Relaxed structures: In0.375Al0.625As0.625P0.375/GaAs on AlAs0.8125P0.1875(001)

Each layer is strained to the substrate's lattice, and an alloy is one quasirandom cell.

Bulk In0.375Al0.625As0.625P0.375, strained in its (001) plane (10 Al, 10 As, 6 In and 6 P atoms), relaxed in r2SCAN+rVV10:
32
Lattice="7.9592 0 0 0 7.9592 0 0 0 11.7092" pbc="T T T"
In 0.042 0.04 0.725
Al 0.095 3.931 0.68
Al 3.902 3.975 0.708
Al 3.946 0.006 0.758
As 5.981 3.962 1.962
P 5.867 0.018 2.077
P 1.999 3.964 2.151
P 2.104 0.014 2.253
Al 2.027 5.945 3.527
Al 2.062 2.016 3.576
In 5.891 1.987 3.625
In 5.937 5.976 3.575
As 0.106 1.974 5.006
As 0.113 5.987 5.003
P 3.859 2.084 5.122
As 3.867 5.875 5.128
In 3.913 0.045 6.633
Al 3.941 3.929 6.585
In 0.023 3.982 6.619
In 0.065 0 6.664
As 5.854 3.963 8.116
As 5.965 0.014 8.236
As 2.099 3.966 8.162
P 1.994 0.015 8.269
Al 2.023 5.991 9.532
Al 1.975 1.973 9.575
Al 5.983 2.025 9.624
Al 5.928 5.935 9.578
P 0.029 2.084 10.919
As 0.024 5.873 10.916
As 3.949 1.977 11.019
As 3.947 5.984 11.027

A superlattice of the two layers (15 Al, 38 As, 24 Ga, 9 In and 10 P atoms), relaxed in r2SCAN:
96
Lattice="7.9592 0 0 0 7.9592 0 0 0 34.5822" pbc="T T T"
Al 3.94 0.005 0.724
Al 0.1 3.974 0.702
Al 3.905 3.981 0.674
In 0.053 0.016 0.773
As 5.971 3.973 1.953
P 5.848 0.016 2.07
P 2.019 3.975 2.148
P 2.131 0.013 2.264
Al 2.044 5.948 3.536
Al 2.072 2.021 3.575
In 5.888 1.991 3.614
In 5.922 5.98 3.579
As 0.106 1.976 4.997
As 0.111 5.988 4.994
P 3.864 2.088 5.126
As 3.867 5.876 5.149
In 3.915 0.051 6.643
Al 3.944 3.926 6.595
In 0.023 3.983 6.616
In 0.064 0.001 6.661
As 5.856 3.962 8.121
As 5.968 0.014 8.246
As 2.099 3.965 8.166
P 1.992 0.015 8.275
Al 2.025 5.989 9.537
Al 1.976 1.974 9.581
Al 5.98 2.027 9.632
Al 5.925 5.932 9.586
P 0.028 2.09 10.916
As 0.025 5.863 10.916
As 3.947 1.975 11.035
As 3.945 5.981 11.042
In 0.036 0.039 12.414
Al 0.094 3.927 12.397
Al 3.897 3.973 12.439
Al 3.944 0.003 12.488
As 5.984 3.956 13.683
P 5.883 0.016 13.787
P 1.99 3.959 13.883
P 2.077 0.01 13.961
Al 2 5.952 15.245
Al 2.043 1.997 15.299
In 5.911 1.978 15.345
In 5.967 5.976 15.287
As 0.104 1.986 16.787
P 3.863 1.996 16.817
As 0.111 5.97 16.788
As 3.872 5.952 16.8
Ga 0.042 0.001 18.203
Ga 3.93 0.035 18.163
Ga 3.937 3.933 18.185
Ga 0.033 3.976 18.199
As 5.957 0.007 19.558
As 5.962 3.969 19.57
As 1.997 0.005 19.653
As 1.99 3.971 19.653
Ga 5.968 1.986 21.008
Ga 5.959 5.97 20.99
Ga 1.988 1.989 21.065
Ga 1.997 5.968 21.051
As 7.943 5.969 22.435
As 3.992 1.989 22.456
As 7.944 1.988 22.454
As 3.993 5.968 22.452
Ga 3.986 3.98 23.875
Ga 7.951 3.983 23.868
Ga 3.986 7.958 23.874
Ga 7.952 7.954 23.867
As 1.987 3.981 25.29
As 5.971 3.981 25.299
As 1.986 7.958 25.287
As 5.973 7.958 25.296
Ga 1.987 1.988 26.715
Ga 5.973 1.988 26.714
Ga 1.987 5.972 26.717
Ga 5.973 5.971 26.715
As 3.985 1.984 28.131
As 7.955 1.991 28.143
As 3.985 5.977 28.13
As 7.955 5.97 28.143
Ga 3.988 3.982 29.537
Ga 3.992 0 29.564
Ga 7.95 0.001 29.567
Ga 7.954 3.981 29.569
As 1.992 0 30.963
As 5.971 0 31.016
As 2.008 3.983 30.953
As 5.954 3.984 30.989
Ga 2.009 1.993 32.366
Ga 5.953 2.005 32.432
Ga 2.005 5.97 32.375
Ga 5.957 5.959 32.44
As 0.037 2.072 33.781
As 0.036 5.896 33.801
As 3.946 1.981 33.852
As 3.946 5.985 33.857
